Relaxed structures: P63/mmc TaS2(0001) on Pm-3m NbIr3(111)

3 cells of TaS2(0001) on 1 of NbIr3(111), with [01-10] along [10-1]; the film is strained by −4.4% and −4.4% in the plane and +3.2% along its normal. The learned potential PET-MAD placed the film on the substrate, for up to three pairs of terminations. DFT then relaxed up to 6 Å on each side of the interface, with the rest of the substrate held and the rest of the film rigid, and the same atoms of each slab alone.

The interface (18 Ir, 6 Nb, 12 S and 6 Ta atoms), relaxed in r2SCAN+rVV10:
42
Lattice="5.4981 0 0 -2.7491 4.7615 0 0 0 35.84" pbc="T T F"
Ir 0.002 1.622 6.582
Nb 2.752 1.585 6.564
Ir -1.345 3.947 6.584
Ir 1.343 3.946 6.582
Nb -0.004 3.176 8.708
Ir 1.377 0.796 8.757
Ir 4.12 0.794 8.755
Ir 2.748 3.171 8.755
Nb 0 0 11.01
Ir 2.749 0 11.01
Ir -1.375 2.381 11.01
Ir 1.375 2.381 11.01
Ir 0.002 1.58 13.245
Nb 2.751 1.586 13.248
Ir -1.378 3.967 13.244
Ir 1.382 3.969 13.244
Ir 1.371 0.759 15.503
Ir 4.154 0.802 15.509
Nb 0.003 3.171 15.506
Ir 2.724 3.195 15.507
Ir 2.792 0.002 17.637
Ir 1.367 2.335 17.638
Ir 4.099 2.41 17.634
Nb -2.741 4.755 17.982
S 0.955 1.68 19.874
S -1.763 3.097 19.875
S 0.825 4.74 19.875
Ta 0.003 0 21.431
Ta 2.756 1.585 21.531
Ta 0.006 3.17 21.553
S 3.705 0.004 23.105
S 0.91 1.552 23.105
S 3.649 3.199 23.103
S 4.574 1.564 26.059
S 1.825 3.151 26.059
S -0.924 4.738 26.059
Ta 2.74 1.565 27.655
Ta -0.009 3.152 27.655
Ta 2.74 4.739 27.655
S 4.575 1.565 29.262
S 1.826 3.152 29.262
S -0.923 4.739 29.262

The strained slab of P63/mmc TaS2(0001) alone (12 S and 6 Ta atoms), relaxed in r2SCAN+rVV10:
18
Lattice="5.4981 0 0 -2.7491 4.7615 0 0 0 23.04" pbc="T T F"
S 0.908 1.586 6.842
S 3.657 3.174 6.842
S 0.908 4.761 6.842
Ta -0.004 0.007 8.446
Ta 2.745 1.594 8.446
Ta -0.004 3.182 8.446
S 3.659 0.003 10.042
S 0.909 1.59 10.042
S 3.659 3.177 10.042
S 1.813 0.003 13.023
S 4.562 1.59 13.023
S 1.813 3.177 13.023
Ta 5.478 0.004 14.618
Ta 2.728 1.591 14.618
Ta -0.021 3.179 14.618
S 1.815 0.004 16.225
S 4.564 1.591 16.225
S 1.815 3.178 16.225
